Relaxed structures from a DFT study of an adlayer of atomic F on Si-terminated ZrSi2(021) (axes c < a < b)

They can include metastable forms and reference structures, such as a clean host or a free molecule. Learned potentials proposed many of the starting structures, and made any amorphous part.

A slab (FSi36Zr18), relaxed in rev-vdW-DF2 with the first 30 atoms held:
55
Lattice="9.9472 0 0 -3.7619 9.2084 0 0 0 25" pbc="T T F"
Si 2.498 0.55 6
Si 4.559 3.619 6
Si 6.621 6.689 6
Si 7.399 1.712 6.352
Si -0.487 4.781 6.352
Si 1.575 7.851 6.352
Zr 9.669 0.187 7.045
Zr 1.783 3.256 7.045
Zr 3.845 6.326 7.045
Zr 4.782 1.242 7.301
Zr 6.844 4.311 7.301
Zr -1.041 7.381 7.301
Si -0.833 2.787 7.994
Si 1.229 5.856 7.994
Si 3.291 8.926 7.994
Si 2.007 0.879 8.345
Si 4.068 3.949 8.345
Si 6.13 7.018 8.345
Si 5.917 2.707 9.291
Si -1.969 5.777 9.291
Si 0.093 8.846 9.291
Si 8.756 0.8 9.642
Si 0.871 3.869 9.642
Si 2.932 6.939 9.642
Zr 3.141 2.345 10.335
Zr 5.202 5.414 10.335
Zr -2.683 8.484 10.335
Zr 6.14 0.33 10.591
Zr 8.202 3.4 10.591
Zr 0.316 6.469 10.591
Si 0.509 1.879 11.279
Si 2.578 4.95 11.284
Si 4.639 8.026 11.278
Si 5.397 3.057 11.659
Si -2.484 6.125 11.662
Si -0.424 9.191 11.662
Si 7.205 1.843 12.624
Si -0.649 4.897 12.594
Si 1.408 7.958 12.594
Si 2.26 2.938 13.011
Si 4.319 6.005 13.01
Si -3.555 9.07 13
Zr 4.549 1.385 13.612
Zr 6.623 4.473 13.612
Zr -1.255 7.524 13.641
Zr -0.409 2.477 13.886
Zr 1.675 5.556 13.885
Zr 3.738 8.65 13.886
Si 1.817 1.007 14.517
Si 3.912 4.053 14.515
Si 5.94 7.146 14.518
Si -0.864 5.015 14.932
Si 1.217 8.112 14.932
Si 7.113 1.904 15.086
F 6.542 2.287 16.574

A slab (F4Si36Zr18), relaxed in rev-vdW-DF2 with the first 30 atoms held:
58
Lattice="9.9472 0 0 -3.7619 9.2084 0 0 0 25" pbc="T T F"
Si 2.498 0.55 6
Si 4.559 3.619 6
Si 6.621 6.689 6
Si 7.399 1.712 6.352
Si -0.487 4.781 6.352
Si 1.575 7.851 6.352
Zr 9.669 0.187 7.045
Zr 1.783 3.256 7.045
Zr 3.845 6.326 7.045
Zr 4.782 1.242 7.301
Zr 6.844 4.311 7.301
Zr -1.041 7.381 7.301
Si -0.833 2.787 7.994
Si 1.229 5.856 7.994
Si 3.291 8.926 7.994
Si 2.007 0.879 8.345
Si 4.068 3.949 8.345
Si 6.13 7.018 8.345
Si 5.917 2.707 9.291
Si -1.969 5.777 9.291
Si 0.093 8.846 9.291
Si 8.756 0.8 9.642
Si 0.871 3.869 9.642
Si 2.932 6.939 9.642
Zr 3.141 2.345 10.335
Zr 5.202 5.414 10.335
Zr -2.683 8.484 10.335
Zr 6.14 0.33 10.591
Zr 8.202 3.4 10.591
Zr 0.316 6.469 10.591
Si 0.496 1.892 11.25
Si 2.562 4.961 11.245
Si 4.621 8.033 11.25
Si 5.459 3.014 11.639
Si -2.404 6.084 11.641
Si -0.356 9.133 11.641
Si -0.559 4.832 12.572
Si 1.501 7.898 12.572
Si 7.264 1.802 12.657
Si 2.263 2.919 12.948
Si 4.339 6.009 12.948
Si -3.53 9.053 12.934
Zr 4.595 1.313 13.591
Zr 6.708 4.458 13.591
Zr -1.157 7.459 13.644
Zr 1.732 5.518 13.848
Zr -0.35 2.43 13.883
Zr 3.803 8.613 13.883
Si 1.985 0.878 14.325
Si 4.064 3.952 14.324
Si 6.123 7.039 14.325
Si -0.797 4.967 14.916
Si 1.286 8.067 14.916
Si 6.663 2.207 15.137
F 8.21 1.166 15.402
F 1.03 1.56 15.6
F 3.098 4.601 15.605
F 5.13 7.665 15.6

A slab (F4Si36Zr18), relaxed in rev-vdW-DF2 with the first 30 atoms held:
58
Lattice="9.9472 0 0 -3.7619 9.2084 0 0 0 25" pbc="T T F"
Si 2.498 0.55 6
Si 4.559 3.619 6
Si 6.621 6.689 6
Si 7.399 1.712 6.352
Si -0.487 4.781 6.352
Si 1.575 7.851 6.352
Zr 9.669 0.187 7.045
Zr 1.783 3.256 7.045
Zr 3.845 6.326 7.045
Zr 4.782 1.242 7.301
Zr 6.844 4.311 7.301
Zr -1.041 7.381 7.301
Si -0.833 2.787 7.994
Si 1.229 5.856 7.994
Si 3.291 8.926 7.994
Si 2.007 0.879 8.345
Si 4.068 3.949 8.345
Si 6.13 7.018 8.345
Si 5.917 2.707 9.291
Si -1.969 5.777 9.291
Si 0.093 8.846 9.291
Si 8.756 0.8 9.642
Si 0.871 3.869 9.642
Si 2.932 6.939 9.642
Zr 3.141 2.345 10.335
Zr 5.202 5.414 10.335
Zr -2.683 8.484 10.335
Zr 6.14 0.33 10.591
Zr 8.202 3.4 10.591
Zr 0.316 6.469 10.591
Si 0.496 1.887 11.241
Si 2.567 4.979 11.241
Si 4.635 8.041 11.262
Si 5.463 3.013 11.637
Si -2.425 6.105 11.659
Si -0.373 9.15 11.652
Si 7.3 1.772 12.572
Si -0.602 4.855 12.572
Si 1.454 7.919 12.585
Si 2.256 2.951 12.925
Si 4.267 5.999 12.9
Si -3.56 8.989 12.983
Zr 4.637 1.347 13.632
Zr 6.662 4.433 13.621
Zr -1.156 7.485 13.681
Zr -0.353 2.446 13.835
Zr 1.686 5.529 13.874
Zr 3.759 8.588 13.875
Si 1.983 0.95 14.263
Si 4.026 3.979 14.319
Si 6.112 6.973 14.573
Si 7.072 1.937 14.915
Si -0.843 4.955 14.913
Si 1.255 8.082 14.938
F 1.022 1.537 15.576
F 3.046 4.642 15.59
F -2.61 7.582 15.633
F 4.871 7.573 15.621

A slab (F4Si36Zr18), relaxed in rev-vdW-DF2 with the first 30 atoms held:
58
Lattice="9.9472 0 0 -3.7619 9.2084 0 0 0 25" pbc="T T F"
Si 2.498 0.55 6
Si 4.559 3.619 6
Si 6.621 6.689 6
Si 7.399 1.712 6.352
Si -0.487 4.781 6.352
Si 1.575 7.851 6.352
Zr 9.669 0.187 7.045
Zr 1.783 3.256 7.045
Zr 3.845 6.326 7.045
Zr 4.782 1.242 7.301
Zr 6.844 4.311 7.301
Zr -1.041 7.381 7.301
Si -0.833 2.787 7.994
Si 1.229 5.856 7.994
Si 3.291 8.926 7.994
Si 2.007 0.879 8.345
Si 4.068 3.949 8.345
Si 6.13 7.018 8.345
Si 5.917 2.707 9.291
Si -1.969 5.777 9.291
Si 0.093 8.846 9.291
Si 8.756 0.8 9.642
Si 0.871 3.869 9.642
Si 2.932 6.939 9.642
Zr 3.141 2.345 10.335
Zr 5.202 5.414 10.335
Zr -2.683 8.484 10.335
Zr 6.14 0.33 10.591
Zr 8.202 3.4 10.591
Zr 0.316 6.469 10.591
Si 0.492 1.891 11.237
Si 2.562 4.961 11.247
Si 4.622 8.038 11.236
Si 5.465 3.011 11.649
Si -0.352 9.144 11.65
Si -2.413 6.077 11.65
Si 7.294 1.783 12.585
Si -0.568 4.833 12.578
Si 1.496 7.906 12.578
Si 2.286 2.921 12.957
Si 4.346 5.987 12.957
Si -3.535 9.057 12.954
Zr 4.648 1.322 13.611
Zr 6.719 4.406 13.612
Zr -1.158 7.459 13.646
Zr -0.35 2.432 13.869
Zr 1.735 5.516 13.879
Zr 3.802 8.612 13.866
Si 1.996 0.885 14.321
Si 4.08 3.94 14.341
Si 6.12 7.027 14.321
Si -0.799 4.969 14.927
Si 1.285 8.07 14.927
Si 7.153 1.874 15.068
F 1.043 1.536 15.605
F 3.086 4.607 15.598
F 5.156 7.665 15.604
F 6.688 2.187 16.61

A slab (F4Si36Zr18), relaxed in rev-vdW-DF2 with the first 30 atoms held:
58
Lattice="9.9472 0 0 -3.7619 9.2084 0 0 0 25" pbc="T T F"
Si 2.498 0.55 6
Si 4.559 3.619 6
Si 6.621 6.689 6
Si 7.399 1.712 6.352
Si -0.487 4.781 6.352
Si 1.575 7.851 6.352
Zr 9.669 0.187 7.045
Zr 1.783 3.256 7.045
Zr 3.845 6.326 7.045
Zr 4.782 1.242 7.301
Zr 6.844 4.311 7.301
Zr -1.041 7.381 7.301
Si -0.833 2.787 7.994
Si 1.229 5.856 7.994
Si 3.291 8.926 7.994
Si 2.007 0.879 8.345
Si 4.068 3.949 8.345
Si 6.13 7.018 8.345
Si 5.917 2.707 9.291
Si -1.969 5.777 9.291
Si 0.093 8.846 9.291
Si 8.756 0.8 9.642
Si 0.871 3.869 9.642
Si 2.932 6.939 9.642
Zr 3.141 2.345 10.335
Zr 5.202 5.414 10.335
Zr -2.683 8.484 10.335
Zr 6.14 0.33 10.591
Zr 8.202 3.4 10.591
Zr 0.316 6.469 10.591
Si 0.496 1.893 11.227
Si 2.551 4.968 11.218
Si 4.621 8.033 11.227
Si 5.462 3.012 11.636
Si -2.409 6.114 11.669
Si -0.385 9.126 11.669
Si 7.295 1.781 12.571
Si -0.602 4.87 12.588
Si 1.449 7.924 12.588
Si 2.258 2.981 12.913
Si 4.28 5.991 12.913
Si -3.525 9.05 12.969
Zr 4.642 1.347 13.63
Zr 6.694 4.402 13.63
Zr -0.342 2.446 13.819
Zr 3.792 8.6 13.819
Zr 1.698 5.541 13.888
Zr -1.19 7.481 13.925
Si 2.002 1 14.29
Si 4.038 3.969 14.326
Si 6.017 6.977 14.29
Si 7.079 1.926 14.92
Si -0.808 4.898 14.947
Si 1.345 8.104 14.947
F 1.044 1.575 15.589
F 3.054 4.63 15.596
F 5.123 7.646 15.589
F -1.799 7.891 15.792

A slab (F6Si36Zr18), relaxed in rev-vdW-DF2 with the first 30 atoms held:
60
Lattice="9.9472 0 0 -3.7619 9.2084 0 0 0 25" pbc="T T F"
Si 2.498 0.55 6
Si 4.559 3.619 6
Si 6.621 6.689 6
Si 7.399 1.712 6.352
Si -0.487 4.781 6.352
Si 1.575 7.851 6.352
Zr 9.669 0.187 7.045
Zr 1.783 3.256 7.045
Zr 3.845 6.326 7.045
Zr 4.782 1.242 7.301
Zr 6.844 4.311 7.301
Zr -1.041 7.381 7.301
Si -0.833 2.787 7.994
Si 1.229 5.856 7.994
Si 3.291 8.926 7.994
Si 2.007 0.879 8.345
Si 4.068 3.949 8.345
Si 6.13 7.018 8.345
Si 5.917 2.707 9.291
Si -1.969 5.777 9.291
Si 0.093 8.846 9.291
Si 8.756 0.8 9.642
Si 0.871 3.869 9.642
Si 2.932 6.939 9.642
Zr 3.141 2.345 10.335
Zr 5.202 5.414 10.335
Zr -2.683 8.484 10.335
Zr 6.14 0.33 10.591
Zr 8.202 3.4 10.591
Zr 0.316 6.469 10.591
Si 0.496 1.891 11.231
Si 2.556 4.97 11.237
Si 4.619 8.03 11.244
Si 5.47 3.028 11.632
Si -0.348 9.13 11.638
Si -2.43 6.088 11.652
Si 7.294 1.762 12.572
Si -0.581 4.845 12.559
Si 1.423 7.951 12.708
Si 2.269 2.963 12.931
Si 4.348 5.996 12.949
Si -3.556 9.059 12.942
Zr 4.612 1.376 13.603
Zr 6.713 4.396 13.64
Zr -1.208 7.479 13.639
Zr -0.358 2.458 13.835
Zr 1.73 5.516 13.865
Zr 3.797 8.595 13.88
Si 1.97 0.943 14.288
Si 4.046 3.974 14.329
Si 6.117 7.03 14.328
Si 7.059 1.909 14.92
Si -0.765 4.986 14.895
F 1.015 1.55 15.594
F 3.039 4.674 15.582
F 5.139 7.709 15.594
F 2.301 7.756 15.599
Si 1.054 8.98 15.755
F -0.216 7.885 15.908
F 5.065 0.128 17.301

A slab (F6Si36Zr18), relaxed in rev-vdW-DF2 with the first 30 atoms held:
60
Lattice="9.9472 0 0 -3.7619 9.2084 0 0 0 25" pbc="T T F"
Si 2.498 0.55 6
Si 4.559 3.619 6
Si 6.621 6.689 6
Si 7.399 1.712 6.352
Si -0.487 4.781 6.352
Si 1.575 7.851 6.352
Zr 9.669 0.187 7.045
Zr 1.783 3.256 7.045
Zr 3.845 6.326 7.045
Zr 4.782 1.242 7.301
Zr 6.844 4.311 7.301
Zr -1.041 7.381 7.301
Si -0.833 2.787 7.994
Si 1.229 5.856 7.994
Si 3.291 8.926 7.994
Si 2.007 0.879 8.345
Si 4.068 3.949 8.345
Si 6.13 7.018 8.345
Si 5.917 2.707 9.291
Si -1.969 5.777 9.291
Si 0.093 8.846 9.291
Si 8.756 0.8 9.642
Si 0.871 3.869 9.642
Si 2.932 6.939 9.642
Zr 3.141 2.345 10.335
Zr 5.202 5.414 10.335
Zr -2.683 8.484 10.335
Zr 6.14 0.33 10.591
Zr 8.202 3.4 10.591
Zr 0.316 6.469 10.591
Si 0.492 1.876 11.243
Si 2.576 4.968 11.262
Si 4.612 8.002 11.275
Si 5.433 3.058 11.638
Si -0.36 9.147 11.639
Si -2.464 6.086 11.661
Si 7.258 1.796 12.578
Si -0.615 4.868 12.563
Si 1.399 7.996 12.723
Si 2.263 3.006 12.927
Si -3.593 9.111 12.917
Si 4.388 5.997 13.017
Zr 4.579 1.432 13.616
Zr -1.265 7.511 13.627
Zr 6.674 4.378 13.67
Zr 1.711 5.557 13.842
Zr -0.392 2.498 13.866
Zr 3.784 8.634 13.881
Si 1.938 0.982 14.271
Si 3.852 4.011 14.501
Si 6.147 7.021 14.58
Si 7.016 1.922 14.929
Si -0.766 5.044 14.892
F 0.964 1.581 15.571
F 2.277 7.746 15.58
F 5.123 7.956 15.613
F 6.075 5.675 15.658
Si 1.04 8.985 15.74
F -0.245 7.922 15.918
F 5.081 0.142 17.279

A slab (F6Si36Zr18), relaxed in rev-vdW-DF2 with the first 30 atoms held:
60
Lattice="9.9472 0 0 -3.7619 9.2084 0 0 0 25" pbc="T T F"
Si 2.498 0.55 6
Si 4.559 3.619 6
Si 6.621 6.689 6
Si 7.399 1.712 6.352
Si -0.487 4.781 6.352
Si 1.575 7.851 6.352
Zr 9.669 0.187 7.045
Zr 1.783 3.256 7.045
Zr 3.845 6.326 7.045
Zr 4.782 1.242 7.301
Zr 6.844 4.311 7.301
Zr -1.041 7.381 7.301
Si -0.833 2.787 7.994
Si 1.229 5.856 7.994
Si 3.291 8.926 7.994
Si 2.007 0.879 8.345
Si 4.068 3.949 8.345
Si 6.13 7.018 8.345
Si 5.917 2.707 9.291
Si -1.969 5.777 9.291
Si 0.093 8.846 9.291
Si 8.756 0.8 9.642
Si 0.871 3.869 9.642
Si 2.932 6.939 9.642
Zr 3.141 2.345 10.335
Zr 5.202 5.414 10.335
Zr -2.683 8.484 10.335
Zr 6.14 0.33 10.591
Zr 8.202 3.4 10.591
Zr 0.316 6.469 10.591
Si 0.496 1.859 11.262
Si 2.562 4.965 11.253
Si 4.631 8.034 11.274
Si 5.452 3.035 11.635
Si -0.382 9.148 11.637
Si -2.456 6.1 11.665
Si 7.262 1.792 12.58
Si -0.612 4.87 12.562
Si 1.4 7.981 12.705
Si 2.209 2.919 12.941
Si 4.382 6.054 12.966
Si -3.546 9.132 12.952
Zr 4.553 1.378 13.596
Zr -1.261 7.547 13.644
Zr 6.679 4.394 13.667
Zr -0.398 2.496 13.87
Zr 1.708 5.56 13.866
Zr 3.781 8.633 13.872
Si 3.961 3.967 14.237
Si 1.828 1.05 14.547
Si 6.146 7.059 14.57
Si 7.003 1.918 14.926
Si -0.786 5.04 14.887
F 3.045 4.682 15.54
F 6.038 5.678 15.618
F 2.259 7.731 15.564
F 5.114 7.965 15.615
Si 1.009 8.964 15.736
F -0.247 7.869 15.922
F 5.058 0.119 17.274

A slab (F6Si36Zr18), relaxed in rev-vdW-DF2 with the first 30 atoms held:
60
Lattice="9.9472 0 0 -3.7619 9.2084 0 0 0 25" pbc="T T F"
Si 2.498 0.55 6
Si 4.559 3.619 6
Si 6.621 6.689 6
Si 7.399 1.712 6.352
Si -0.487 4.781 6.352
Si 1.575 7.851 6.352
Zr 9.669 0.187 7.045
Zr 1.783 3.256 7.045
Zr 3.845 6.326 7.045
Zr 4.782 1.242 7.301
Zr 6.844 4.311 7.301
Zr -1.041 7.381 7.301
Si -0.833 2.787 7.994
Si 1.229 5.856 7.994
Si 3.291 8.926 7.994
Si 2.007 0.879 8.345
Si 4.068 3.949 8.345
Si 6.13 7.018 8.345
Si 5.917 2.707 9.291
Si -1.969 5.777 9.291
Si 0.093 8.846 9.291
Si 8.756 0.8 9.642
Si 0.871 3.869 9.642
Si 2.932 6.939 9.642
Zr 3.141 2.345 10.335
Zr 5.202 5.414 10.335
Zr -2.683 8.484 10.335
Zr 6.14 0.33 10.591
Zr 8.202 3.4 10.591
Zr 0.316 6.469 10.591
Si 0.488 1.887 11.245
Si 2.585 4.963 11.264
Si 4.61 8 11.281
Si -0.387 9.15 11.617
Si 5.445 3.044 11.658
Si -2.465 6.072 11.656
Si -0.621 4.867 12.573
Si 1.464 7.952 12.575
Si 7.215 1.852 12.712
Si 2.245 2.965 12.933
Si -3.604 9.145 12.876
Si 4.372 6.014 13.017
Zr 4.538 1.386 13.59
Zr -1.24 7.516 13.6
Zr 6.645 4.4 13.723
Zr -0.349 2.5 13.857
Zr 1.689 5.571 13.864
Zr 3.752 8.631 13.906
Si 1.923 0.914 14.304
Si 3.804 3.991 14.517
Si 6.148 7.063 14.543
Si -0.806 5.032 14.907
Si 1.201 8.117 14.908
F 0.894 1.569 15.56
F 6.063 5.762 15.643
F 5.147 8.003 15.588
F 7.593 0.982 15.686
Si 6.04 1.744 15.776
F 6.705 3.277 15.897
F 5.707 1.44 17.316

A slab (F8Si36Zr18), relaxed in rev-vdW-DF2 with the first 30 atoms held:
62
Lattice="9.9472 0 0 -3.7619 9.2084 0 0 0 25" pbc="T T F"
Si 2.498 0.55 6
Si 4.559 3.619 6
Si 6.621 6.689 6
Si 7.399 1.712 6.352
Si -0.487 4.781 6.352
Si 1.575 7.851 6.352
Zr 9.669 0.187 7.045
Zr 1.783 3.256 7.045
Zr 3.845 6.326 7.045
Zr 4.782 1.242 7.301
Zr 6.844 4.311 7.301
Zr -1.041 7.381 7.301
Si -0.833 2.787 7.994
Si 1.229 5.856 7.994
Si 3.291 8.926 7.994
Si 2.007 0.879 8.345
Si 4.068 3.949 8.345
Si 6.13 7.018 8.345
Si 5.917 2.707 9.291
Si -1.969 5.777 9.291
Si 0.093 8.846 9.291
Si 8.756 0.8 9.642
Si 0.871 3.869 9.642
Si 2.932 6.939 9.642
Zr 3.141 2.345 10.335
Zr 5.202 5.414 10.335
Zr -2.683 8.484 10.335
Zr 6.14 0.33 10.591
Zr 8.202 3.4 10.591
Zr 0.316 6.469 10.591
Si 0.482 1.875 11.235
Si 2.571 4.971 11.256
Si 4.609 8.024 11.263
Si -2.451 6.06 11.633
Si -0.324 9.14 11.633
Si 5.453 3.021 11.652
Si 7.277 1.81 12.589
Si -0.575 4.863 12.565
Si 1.431 7.958 12.73
Si 2.255 2.939 12.939
Si -3.605 9.102 12.898
Si 4.397 6.031 12.99
Zr 4.626 1.343 13.632
Zr 6.711 4.395 13.632
Zr -1.268 7.499 13.587
Zr -0.391 2.484 13.874
Zr 1.725 5.522 13.893
Zr 3.806 8.658 13.885
Si 1.914 0.895 14.281
Si 4.031 3.925 14.276
Si 6.167 7.022 14.596
Si -0.801 5.046 14.905
Si 7.118 1.877 15.068
F 0.992 1.542 15.586
F 3.087 4.6 15.563
F 6.064 5.663 15.645
F 1.874 7.194 15.621
F 5.103 7.938 15.615
Si 0.282 7.918 15.74
F 4.607 0.296 15.863
F 6.726 2.268 16.609
F 0.018 7.592 17.287

A slab (F8Si36Zr18), relaxed in rev-vdW-DF2 with the first 30 atoms held:
62
Lattice="9.9472 0 0 -3.7619 9.2084 0 0 0 25" pbc="T T F"
Si 2.498 0.55 6
Si 4.559 3.619 6
Si 6.621 6.689 6
Si 7.399 1.712 6.352
Si -0.487 4.781 6.352
Si 1.575 7.851 6.352
Zr 9.669 0.187 7.045
Zr 1.783 3.256 7.045
Zr 3.845 6.326 7.045
Zr 4.782 1.242 7.301
Zr 6.844 4.311 7.301
Zr -1.041 7.381 7.301
Si -0.833 2.787 7.994
Si 1.229 5.856 7.994
Si 3.291 8.926 7.994
Si 2.007 0.879 8.345
Si 4.068 3.949 8.345
Si 6.13 7.018 8.345
Si 5.917 2.707 9.291
Si -1.969 5.777 9.291
Si 0.093 8.846 9.291
Si 8.756 0.8 9.642
Si 0.871 3.869 9.642
Si 2.932 6.939 9.642
Zr 3.141 2.345 10.335
Zr 5.202 5.414 10.335
Zr -2.683 8.484 10.335
Zr 6.14 0.33 10.591
Zr 8.202 3.4 10.591
Zr 0.316 6.469 10.591
Si 0.488 1.877 11.249
Si 2.567 4.969 11.235
Si 4.613 8.027 11.258
Si -2.426 6.079 11.635
Si -0.371 9.157 11.641
Si 5.474 2.998 11.654
Si -0.596 4.835 12.578
Si 1.456 7.927 12.588
Si 7.253 1.829 12.698
Si 2.262 2.92 12.941
Si -3.556 9.133 12.896
Si 4.395 6.071 12.977
Zr 4.625 1.326 13.634
Zr -1.215 7.479 13.593
Zr 6.69 4.419 13.666
Zr 1.717 5.56 13.839
Zr -0.321 2.476 13.893
Zr 3.765 8.607 13.876
Si 4.002 3.994 14.248
Si 2.002 0.877 14.341
Si 6.16 7.102 14.563
Si -0.798 5.036 14.925
Si 1.343 8.027 15.045
F 8.11 1.538 15.592
F 1.003 1.559 15.586
F 3.096 4.593 15.581
F 5.144 8.062 15.597
F 6.046 5.802 15.654
Si 6.868 2.741 15.76
F 5.578 1.676 15.908
F 0.72 8.19 16.552
F 7.109 3.122 17.297

A slab (F8Si36Zr18), relaxed in rev-vdW-DF2 with the first 30 atoms held:
62
Lattice="9.9472 0 0 -3.7619 9.2084 0 0 0 25" pbc="T T F"
Si 2.498 0.55 6
Si 4.559 3.619 6
Si 6.621 6.689 6
Si 7.399 1.712 6.352
Si -0.487 4.781 6.352
Si 1.575 7.851 6.352
Zr 9.669 0.187 7.045
Zr 1.783 3.256 7.045
Zr 3.845 6.326 7.045
Zr 4.782 1.242 7.301
Zr 6.844 4.311 7.301
Zr -1.041 7.381 7.301
Si -0.833 2.787 7.994
Si 1.229 5.856 7.994
Si 3.291 8.926 7.994
Si 2.007 0.879 8.345
Si 4.068 3.949 8.345
Si 6.13 7.018 8.345
Si 5.917 2.707 9.291
Si -1.969 5.777 9.291
Si 0.093 8.846 9.291
Si 8.756 0.8 9.642
Si 0.871 3.869 9.642
Si 2.932 6.939 9.642
Zr 3.141 2.345 10.335
Zr 5.202 5.414 10.335
Zr -2.683 8.484 10.335
Zr 6.14 0.33 10.591
Zr 8.202 3.4 10.591
Zr 0.316 6.469 10.591
Si 0.491 1.885 11.235
Si 2.564 4.971 11.249
Si 4.613 8.024 11.25
Si 5.447 3.019 11.643
Si -2.447 6.053 11.638
Si -0.324 9.149 11.628
Si 7.293 1.806 12.56
Si -0.591 4.872 12.598
Si 1.433 7.956 12.729
Si 2.247 2.942 12.907
Si -3.608 9.122 12.885
Si 4.36 6.039 12.976
Zr 4.621 1.358 13.635
Zr -1.294 7.546 13.584
Zr 6.661 4.369 13.664
Zr -0.363 2.493 13.825
Zr 3.808 8.652 13.841
Zr 1.71 5.525 13.898
Si 1.917 0.919 14.291
Si 4.001 3.937 14.253
Si 6.11 7.073 14.557
Si 7.093 1.916 14.905
Si -1.138 5.261 14.994
F 0.362 4.423 15.498
F 0.968 1.558 15.584
F 3.099 4.616 15.56
F 5.944 5.732 15.624
F 5.08 8.022 15.605
F 1.72 7.079 15.722
Si 0.222 7.944 15.738
F 4.643 0.272 15.896
F -0.182 7.673 17.27

A slab (F8Si36Zr18), relaxed in rev-vdW-DF2 with the first 30 atoms held:
62
Lattice="9.9472 0 0 -3.7619 9.2084 0 0 0 25" pbc="T T F"
Si 2.498 0.55 6
Si 4.559 3.619 6
Si 6.621 6.689 6
Si 7.399 1.712 6.352
Si -0.487 4.781 6.352
Si 1.575 7.851 6.352
Zr 9.669 0.187 7.045
Zr 1.783 3.256 7.045
Zr 3.845 6.326 7.045
Zr 4.782 1.242 7.301
Zr 6.844 4.311 7.301
Zr -1.041 7.381 7.301
Si -0.833 2.787 7.994
Si 1.229 5.856 7.994
Si 3.291 8.926 7.994
Si 2.007 0.879 8.345
Si 4.068 3.949 8.345
Si 6.13 7.018 8.345
Si 5.917 2.707 9.291
Si -1.969 5.777 9.291
Si 0.093 8.846 9.291
Si 8.756 0.8 9.642
Si 0.871 3.869 9.642
Si 2.932 6.939 9.642
Zr 3.141 2.345 10.335
Zr 5.202 5.414 10.335
Zr -2.683 8.484 10.335
Zr 6.14 0.33 10.591
Zr 8.202 3.4 10.591
Zr 0.316 6.469 10.591
Si 0.498 1.889 11.236
Si 2.561 4.97 11.215
Si 4.61 8.04 11.244
Si 5.479 3.006 11.643
Si -2.413 6.102 11.632
Si -0.349 9.135 11.651
Si -0.59 4.835 12.566
Si 7.258 1.817 12.69
Si 1.408 7.944 12.721
Si 2.281 2.919 12.928
Si 4.343 6.031 12.932
Si -3.54 9.071 12.958
Zr 4.63 1.373 13.584
Zr 6.706 4.454 13.63
Zr -1.183 7.467 13.672
Zr 1.737 5.489 13.825
Zr -0.321 2.454 13.864
Zr 3.758 8.576 13.872
Si 2.005 0.922 14.31
Si 4.061 4 14.276
Si 6.1 7.06 14.336
Si -0.757 4.974 14.918
Si 1.614 7.759 15.461
F 8.095 1.541 15.556
F 1.009 1.587 15.575
F 3.098 4.575 15.579
F 5.093 7.722 15.591
Si 6.853 2.767 15.732
F -0.036 8.109 15.732
F 5.573 1.661 15.829
F 2.017 7.663 17.03
F 7.075 3.076 17.289

A slab (F10Si36Zr18), relaxed in rev-vdW-DF2 with the first 30 atoms held:
64
Lattice="9.9472 0 0 -3.7619 9.2084 0 0 0 25" pbc="T T F"
Si 2.498 0.55 6
Si 4.559 3.619 6
Si 6.621 6.689 6
Si 7.399 1.712 6.352
Si -0.487 4.781 6.352
Si 1.575 7.851 6.352
Zr 9.669 0.187 7.045
Zr 1.783 3.256 7.045
Zr 3.845 6.326 7.045
Zr 4.782 1.242 7.301
Zr 6.844 4.311 7.301
Zr -1.041 7.381 7.301
Si -0.833 2.787 7.994
Si 1.229 5.856 7.994
Si 3.291 8.926 7.994
Si 2.007 0.879 8.345
Si 4.068 3.949 8.345
Si 6.13 7.018 8.345
Si 5.917 2.707 9.291
Si -1.969 5.777 9.291
Si 0.093 8.846 9.291
Si 8.756 0.8 9.642
Si 0.871 3.869 9.642
Si 2.932 6.939 9.642
Zr 3.141 2.345 10.335
Zr 5.202 5.414 10.335
Zr -2.683 8.484 10.335
Zr 6.14 0.33 10.591
Zr 8.202 3.4 10.591
Zr 0.316 6.469 10.591
Si 0.478 1.866 11.219
Si 2.575 4.978 11.243
Si 4.605 8.025 11.269
Si 5.488 3.021 11.647
Si -2.459 6.054 11.637
Si -0.354 9.138 11.613
Si -0.584 4.879 12.563
Si 1.437 7.971 12.691
Si 7.237 1.837 12.762
Si 2.271 2.962 12.898
Si -3.628 9.112 12.907
Si 4.403 6.052 12.988
Zr 4.534 1.366 13.52
Zr -1.257 7.505 13.579
Zr 6.677 4.404 13.723
Zr -0.322 2.53 13.855
Zr 1.716 5.554 13.851
Zr 3.786 8.612 13.953
Si 1.928 0.895 14.242
Si 3.989 3.945 14.277
Si 6.182 7.061 14.582
Si -0.779 5.056 14.908
F 1.974 7.325 15.534
F 1.123 1.589 15.576
F 3.026 4.615 15.554
F 6.071 5.691 15.628
F 5.151 7.936 15.649
F 4.676 0.431 15.691
Si 0.355 8.028 15.655
F 7.176 0.584 15.899
Si 7.956 2.099 15.924
F 6.593 3.052 15.903
F 0.16 7.785 17.227
F 8.382 2.158 17.466
